Relaxed surfaces of CoIr2S4 (Fd-3m)

Miller indices refer to the conventional cell with roughly a = 9.8 Å. A slab's termination, or an adsorbate's site, needn't be the most stable one. Unless it was free, the lattice is the bulk crystal's, which may come from another functional.

A (100) slab (6 Co, 12 Ir and 24 S atoms, net moment 0.1 μB), relaxed in r2SCAN+rVV10 with the first 14 atoms held:
42
Lattice="6.96 0 0 0 6.96 0 0 0 27.952" pbc="T T F"
S 1.74 1.879 12.081
S 1.74 5.081 12.081
Ir 0 3.48 12.18
Ir 3.48 3.48 12.18
S 5.22 1.879 12.278
S 5.22 5.081 12.278
Co 1.74 0 13.41
S 3.619 3.48 14.542
S 6.821 3.48 14.542
Ir 5.22 1.74 14.64
Ir 5.22 5.22 14.64
S 3.619 0 14.738
S 6.821 0 14.738
Co 1.74 3.48 15.871
S 1.725 1.58 7.296
S 1.725 5.38 7.296
Ir 6.929 0 7.368
S 5.175 1.55 7.373
S 5.175 5.41 7.373
Ir 3.48 0 7.629
Co 5.276 3.48 8.512
S 0.202 0 9.602
Ir 1.812 1.692 9.712
Ir 1.812 5.268 9.712
S 0.187 3.48 9.809
S 3.383 3.48 9.818
S 3.406 0 9.863
Co 5.315 0 11
S 5.168 1.651 17.049
S 5.168 5.309 17.049
Ir 0.043 0 17.065
Ir 3.343 0 17.065
S 1.68 1.617 17.171
S 1.68 5.343 17.171
Co 5.181 3.48 18.371
Co 5.176 0 18.822
Ir 1.697 1.799 19.411
Ir 1.697 5.161 19.411
S 0.191 0 19.65
S 0.11 3.48 19.596
S 3.28 3.48 19.572
S 3.199 0 19.655

A (100) slab (6 Co, 12 Ir and 24 S atoms, net moment 0.2 μB), relaxed in r2SCAN+rVV10 with the first 14 atoms held:
42
Lattice="6.96 0 0 0 6.96 0 0 0 27.952" pbc="T T F"
S 1.74 1.879 12.081
S 1.74 5.081 12.081
Ir 0 3.48 12.18
Ir 3.48 3.48 12.18
S 5.22 1.879 12.278
S 5.22 5.081 12.278
Co 1.74 0 13.41
S 3.619 3.48 14.542
S 6.821 3.48 14.542
Ir 5.22 1.74 14.64
Ir 5.22 5.22 14.64
S 3.619 0 14.738
S 6.821 0 14.738
Co 1.74 3.48 15.871
S 1.742 1.577 7.312
S 1.742 5.383 7.312
Ir 3.512 0 7.42
Ir 6.932 0 7.416
S 5.222 1.573 7.366
S 5.222 5.387 7.366
Co 5.221 3.48 8.508
S 0.161 0 9.645
S 3.322 0 9.649
Ir 1.741 1.712 9.719
Ir 1.741 5.248 9.719
S 0.143 3.48 9.813
S 3.339 3.48 9.816
Co 5.221 0 10.964
S 5.169 1.658 17.035
S 5.169 5.302 17.035
Ir 0.044 0 17.067
Ir 3.342 0 17.062
S 1.68 1.618 17.162
S 1.68 5.342 17.162
Co 5.177 3.48 18.361
Co 5.173 0 18.813
Ir 1.693 1.797 19.399
Ir 1.693 5.163 19.399
S 0.107 3.48 19.58
S 3.275 3.48 19.555
S 0.184 0 19.665
S 3.199 0 19.663

A (111) slab (8 Co, 16 Ir and 32 S atoms), relaxed in r2SCAN+rVV10 with the first 22 atoms held:
56
Lattice="6.96 0 0 0 12.055 0 0 0 25.6856" pbc="T T F"
S 0.139 1.929 11.479
S 3.341 1.929 11.479
S 5.22 5.183 11.479
S 3.619 7.957 11.479
S 6.821 7.957 11.479
S 1.74 11.211 11.479
S 1.74 5.023 11.592
S 5.22 11.05 11.592
Ir 0 0 12.843
Ir 3.48 0 12.843
Ir 1.74 3.014 12.843
Ir 0 6.028 12.843
Ir 3.48 6.028 12.843
Ir 5.22 9.041 12.843
S 1.74 1.005 14.094
S 5.22 7.032 14.094
S 5.22 0.844 14.207
S 0.139 4.098 14.207
S 3.341 4.098 14.207
S 1.74 6.872 14.207
S 3.619 10.126 14.207
S 6.821 10.126 14.207
S 2.804 5.607 7.563
S 1.33 2.66 8.363
S 6.584 5.826 8.512
S 4.799 8.796 8.536
S 3.188 0.045 8.59
S 1.362 8.935 8.557
S 5.448 2.805 8.671
S 6.613 11.62 8.721
Ir 4.437 4.823 8.811
Ir 2.945 7.416 8.781
Co 1.532 4.781 9.186
Ir 3.353 2.306 9.265
Co 4.82 10.87 9.408
Ir 1.251 0.705 9.706
Ir 5.299 7.043 9.972
Co 1.741 9.022 10.708
Co 5.247 2.993 10.856
Co 1.767 9.062 14.83
Co 5.221 3.033 14.978
Ir 1.819 5.012 15.714
Ir 4.731 11.35 15.98
Co 1.34 1.185 16.277
Ir 6.833 9.75 16.421
Co 5.012 7.274 16.499
Ir 6.425 4.639 16.905
Ir 0.957 7.232 16.875
S 3.133 0.436 16.964
S 1.968 9.25 17.015
S 4.842 3.119 17.129
S 1.319 3.26 17.149
S 6.668 12.01 17.096
S 3.104 6.229 17.174
S 4.81 9.395 17.322
S 6.284 6.448 18.123

A (100) slab (12 Co, 24 Ir and 48 S atoms, net moment 0.3 μB), relaxed in r2SCAN+rVV10 with the first 30 atoms held:
84
Lattice="6.96 0 0 0 13.9199 0 0 0 29.0843" pbc="T T F"
Co 3.48 1.74 12.081
Co 3.48 8.7 12.081
S 0 3.619 13.214
S 0 6.821 13.214
S 0 10.579 13.214
S 0 13.781 13.214
Ir 1.74 5.22 13.312
Ir 5.22 5.22 13.312
Ir 1.74 12.18 13.312
Ir 5.22 12.18 13.312
S 3.48 3.619 13.41
S 3.48 6.821 13.41
S 3.48 10.579 13.41
S 3.48 13.781 13.41
Co 0 1.74 14.542
Co 0 8.7 14.542
S 1.879 5.22 15.674
S 5.081 5.22 15.674
S 1.879 12.18 15.674
S 5.081 12.18 15.674
Ir 3.48 0 15.773
Ir 3.48 3.48 15.773
Ir 3.48 6.96 15.773
Ir 3.48 10.44 15.773
S 1.879 1.74 15.871
S 5.081 1.74 15.871
S 1.879 8.7 15.871
S 5.081 8.7 15.871
Co 0 5.22 17.003
Co 0 12.18 17.003
S 0 0.257 8.317
S 0 10.137 8.324
S 3.48 3.323 8.45
S 0 3.356 8.444
S 0 7.042 8.443
S 3.48 7.077 8.437
S 3.48 10.229 8.44
S 3.48 0.173 8.455
Ir 1.781 1.767 8.534
Ir 5.179 1.767 8.534
Ir 1.782 8.632 8.53
Ir 5.178 8.632 8.53
Co 0 12.159 9.088
Co 3.48 12.159 9.566
Co 3.48 5.204 9.659
S 1.588 1.756 10.766
S 5.372 1.756 10.766
Ir 0 6.948 10.847
S 1.597 8.631 10.767
S 5.363 8.631 10.767
Ir 0 0.072 10.876
Ir 0 3.454 10.851
Ir 0 10.322 10.874
S 1.641 12.157 10.896
S 5.319 12.157 10.896
S 1.606 5.203 10.96
S 5.354 5.203 10.96
S 3.48 0.159 18.127
S 3.48 3.334 18.128
Ir 1.711 1.748 18.241
Ir 5.249 1.748 18.241
S 3.48 7.027 18.18
Ir 1.662 8.723 18.197
Ir 5.297 8.723 18.197
S 0 10.317 18.198
S 3.48 10.362 18.164
S 0 3.33 18.327
S 0 7.114 18.305
S 0 0.165 18.359
Co 3.48 5.163 19.473
Co 3.48 12.252 19.471
Co 3.48 8.571 19.969
Ir 0 10.505 20.436
Ir 0 6.882 20.542
Ir 0 3.479 20.56
S 1.571 5.195 20.622
S 5.389 5.195 20.622
S 1.57 12.181 20.618
S 5.39 12.181 20.618
Ir 0 13.91 20.592
S 1.592 1.734 20.652
S 5.368 1.734 20.652
S 1.501 8.692 20.786
S 5.459 8.692 20.786

A (110) slab (6 Co, 12 Ir and 24 S atoms), relaxed in r2SCAN+rVV10 with the first 14 atoms held:
42
Lattice="6.96 0 0 0 9.8429 0 0 0 23.1587" pbc="T T F"
S 5.22 0.098 10.64
S 1.74 9.745 10.64
Ir 5.22 2.461 10.779
Ir 1.74 7.382 10.779
S 5.22 4.823 10.917
S 1.74 5.02 10.917
Co 1.74 1.23 12.519
S 3.619 2.559 12.519
S 6.821 2.559 12.519
Ir 0 4.921 12.519
Ir 3.48 4.921 12.519
S 0.139 7.284 12.519
S 3.341 7.284 12.519
Co 5.22 8.613 12.519
S 5.22 4.828 7.215
S 1.74 5.009 7.218
S 5.22 0.225 7.374
S 1.74 9.623 7.391
Ir 5.22 2.624 7.495
Ir 1.74 7.214 7.494
Ir 0.001 -0.001 9.018
Ir 3.479 -0.001 9.018
Co 1.74 3.741 8.993
Co 5.22 6.1 8.989
S 3.607 2.342 9.058
S 6.833 2.342 9.058
S 0.13 7.501 9.06
S 3.35 7.501 9.06
S 1.74 9.748 13.964
S 5.22 4.7 14.113
S 1.74 5.003 14.127
Ir 5.22 2.308 14.387
Ir 1.74 7.45 14.371
S 5.22 9.779 14.449
Co 1.74 1.965 15.019
Co 5.22 6.633 15.197
Ir 0.325 9.632 15.621
Ir 3.155 9.632 15.621
S 3.624 1.988 16.094
S 6.816 1.988 16.094
S 0.1 7.398 16.146
S 3.38 7.398 16.146

A (210) slab (10 Co, 20 Ir and 40 S atoms), relaxed in r2SCAN+rVV10 with the first 22 atoms held:
70
Lattice="9.8429 0 0 -4.9214 11.0047 0 0 0 25.5001" pbc="T T F"
Co 6.152 2.751 11.055
S -0.098 6.559 11.474
S 7.48 0.969 11.65
Ir 0 1.1 11.606
S 2.363 1.232 11.562
Ir -2.461 6.603 11.606
S 5.02 6.647 11.737
Co -1.23 10.454 12.156
S 0.098 3.258 12.575
Ir 2.461 3.301 12.706
Ir 4.921 8.804 12.706
S 2.559 8.935 12.662
S 4.823 3.345 12.838
S -2.559 8.672 12.75
Co 1.23 7.153 13.256
S 4.823 10.961 13.675
Ir 7.382 0 13.807
Ir 4.921 5.502 13.807
S 7.284 5.634 13.763
S 5.02 0.044 13.938
S 2.559 5.371 13.851
Co -1.23 3.852 14.357
S 7.25 3.389 7.249
S 2.958 3.162 7.258
Ir 5.019 3.78 7.718
S 4.924 5.937 8.21
S 2.935 0.043 8.27
S 2.426 10.89 8.256
Ir 7.193 5.42 8.368
S -0.24 5.57 8.352
Co 7.987 1.912 8.677
Ir 0.198 10.827 8.879
Ir 2.595 2.15 9.327
S 4.922 2.092 9.288
S 2.278 7.793 9.348
Co -3.323 9.6 9.298
S -2.38 7.571 9.422
S 0.175 2.258 9.535
Ir -0.021 7.653 9.473
Co 3.606 6.125 10.031
Ir 2.39 9.892 10.427
S 2.371 4.228 10.525
Ir -0.008 4.427 10.497
S 7.492 4.563 10.467
S 0.092 9.607 10.702
S 4.788 9.948 10.656
S 4.958 7.701 14.819
Ir 4.958 2.197 14.918
S 2.554 2.347 14.913
Ir -2.361 7.776 14.888
S -0.084 7.838 14.946
S 7.293 2.039 14.978
Co 1.205 0.545 15.435
Ir 2.359 4.514 15.941
S -2.295 9.841 15.948
S 2.348 9.989 15.908
S 4.721 4.329 15.953
Ir 0.038 9.922 15.996
S 0.033 4.557 16.051
Co 6 6.101 16.137
Co 3.638 8.25 16.546
Ir -0.173 6.733 16.9
Ir 7.53 0.942 16.982
S 5.166 1.102 17.026
S 2.173 6.575 17.013
S -0.064 0.569 17.305
S -2.438 6.73 17.616
Ir -2.619 8.992 17.972
S 4.964 9.43 17.952
S -0.258 8.79 18.117

A (210) slab (10 Co, 20 Ir and 40 S atoms, net moment 1.5 μB), relaxed in r2SCAN+rVV10 with the first 22 atoms held:
70
Lattice="9.8429 0 0 -4.9214 11.0047 0 0 0 25.5001" pbc="T T F"
Co 6.152 2.751 11.055
S -0.098 6.559 11.474
S 7.48 0.969 11.65
Ir 0 1.1 11.606
S 2.363 1.232 11.562
Ir -2.461 6.603 11.606
S 5.02 6.647 11.737
Co -1.23 10.454 12.156
S 0.098 3.258 12.575
Ir 2.461 3.301 12.706
Ir 4.921 8.804 12.706
S 2.559 8.935 12.662
S 4.823 3.345 12.838
S -2.559 8.672 12.75
Co 1.23 7.153 13.256
S 4.823 10.961 13.675
Ir 7.382 0 13.807
Ir 4.921 5.502 13.807
S 7.284 5.634 13.763
S 5.02 0.044 13.938
S 2.559 5.371 13.851
Co -1.23 3.852 14.357
S 7.254 3.412 7.199
S 2.974 3.149 7.251
Ir 5.034 3.773 7.684
S 4.918 5.91 8.244
S 2.951 0.038 8.291
S 2.441 10.88 8.27
Ir 7.197 5.424 8.355
S -0.238 5.579 8.351
Co 7.949 1.958 8.744
Ir 0.213 10.846 8.873
S 4.964 2.113 9.304
Ir 2.625 2.153 9.324
S 2.28 7.788 9.346
Co -3.319 9.6 9.312
S -2.382 7.564 9.422
Ir -0.024 7.658 9.474
S 0.182 2.265 9.553
Co 3.599 6.126 10.049
Ir 2.402 9.891 10.435
S 2.382 4.23 10.526
Ir -0.006 4.433 10.495
S 7.495 4.534 10.461
S 0.09 9.613 10.69
S 4.792 9.947 10.666
S 4.956 7.701 14.828
Ir 4.959 2.2 14.921
S 2.554 2.347 14.912
Ir -2.359 7.779 14.886
S -0.083 7.837 14.936
S 7.294 2.044 14.972
Co 1.206 0.547 15.435
Ir 2.36 4.515 15.942
S -2.295 9.846 15.946
S 2.348 9.99 15.912
S 4.719 4.327 15.957
Ir 0.035 9.918 15.993
S 0.034 4.564 16.051
Co 6.007 6.094 16.124
Co 3.636 8.257 16.553
Ir -0.168 6.739 16.894
Ir 7.527 0.944 16.982
S 5.164 1.096 17.027
S 2.175 6.579 17.008
S -0.067 0.578 17.3
S -2.434 6.734 17.612
S 4.968 9.443 17.949
Ir -2.618 8.995 17.969
S -0.258 8.793 18.12

A (311) slab (16 Co, 32 Ir and 64 S atoms), relaxed in r2SCAN+rVV10:
112
Lattice="12.055 0 0 4.0183 13.3273 0 0 0 26.1909" pbc="T T F"
S 3.279 8.107 7.693
S 7.984 4.82 7.785
S 8.983 8.24 7.825
S 7.201 1.45 7.905
Ir 7.141 6.923 7.863
S 10.178 11.447 7.932
S 1.347 1.413 7.958
S 2.417 4.921 8.017
S 4.279 11.249 8.094
Ir 9.767 6.154 8.556
Ir 11.805 12.771 8.658
Ir 3.116 2.752 8.75
Ir 4.299 6.346 8.795
Co 13.45 8.657 8.78
Ir 5.076 9.017 8.829
Ir 6.085 12.659 8.784
Co 11.48 1.985 8.913
Co 7.032 3.247 9.058
Co 9.047 10.062 9.109
S 3.937 0.632 9.3
S 11.091 4.167 9.286
S 11.923 7.117 9.332
S 9.978 0.387 9.416
S 4.953 4.104 9.431
S 13.076 10.759 9.442
S 6.853 10.52 9.497
S 6.172 7.241 9.721
Ir 13.142 5.175 10.027
Ir 15.129 11.744 10.123
S 2.155 3.211 10.725
S 3.018 6.261 10.815
S 9.238 6.259 10.785
S 5.045 12.829 10.77
S 11.213 12.959 10.847
S 4.076 9.761 10.872
S 8.146 2.98 10.983
S 10.111 9.658 11.039
Co 4.982 0.313 11.249
Ir 10.089 4.229 11.476
Ir 11.032 7.545 11.533
Ir 9.043 0.869 11.558
Ir 4.034 4.278 11.619
Co 7.219 6.978 11.558
Ir 12.043 10.902 11.591
Ir 5.99 10.896 11.677
Co 1.057 1.518 11.927
S 12.015 5.459 12.099
Co 2.978 8.168 12.07
S 13.991 12.116 12.202
S 10.931 2.135 12.278
S 5.035 2.285 12.448
S 12.875 8.816 12.358
S 5.973 5.357 12.517
S 7.939 11.998 12.484
S 6.976 8.947 12.585
Ir 7.057 3.336 13.064
Ir 9.024 9.989 13.116
S 9.105 4.379 13.595
S 8.142 1.328 13.696
S 10.107 7.969 13.664
S 11.046 11.04 13.732
S 3.206 4.509 13.822
S 5.149 11.191 13.902
S 2.09 1.21 13.978
Co 13.103 5.157 14.11
S 4.066 7.866 14.081
Co 15.024 11.807 14.253
Ir 10.091 2.429 14.503
Ir 4.038 2.423 14.589
Ir 5.049 5.781 14.647
Co 8.862 6.348 14.622
Ir 12.047 9.047 14.561
Ir 7.037 12.457 14.622
Ir 5.992 9.096 14.704
Co 11.099 13.013 14.931
S 5.97 3.668 15.142
S 7.935 10.345 15.197
S 4.868 0.366 15.333
S 12.005 3.564 15.308
S 11.036 0.496 15.41
S 6.843 7.066 15.395
S 13.063 7.064 15.365
S 13.926 10.114 15.455
Ir 0.952 1.582 16.057
Ir 2.938 8.15 16.154
S 9.908 6.085 16.46
S 3.005 2.566 16.738
S 9.228 2.805 16.683
S 11.128 9.222 16.749
S 4.158 6.208 16.849
S 6.103 12.939 16.764
S 4.99 9.158 16.894
S 12.144 12.693 16.88
Co 7.034 3.263 17.072
Co 9.049 10.079 17.122
Co 4.601 11.341 17.268
Ir 9.996 0.667 17.396
Ir 11.005 4.309 17.351
Co 2.63 4.668 17.4
Ir 11.782 6.979 17.386
Ir 12.965 10.574 17.43
Ir 4.275 0.555 17.523
Ir 6.314 7.171 17.624
S 11.802 2.076 18.086
S 5.903 1.879 18.248
S 13.664 8.404 18.163
S 14.734 11.913 18.222
Ir 8.94 6.403 18.317
S 8.88 11.876 18.276
S 7.098 5.085 18.356
S 8.097 8.505 18.395
S 12.801 5.218 18.487
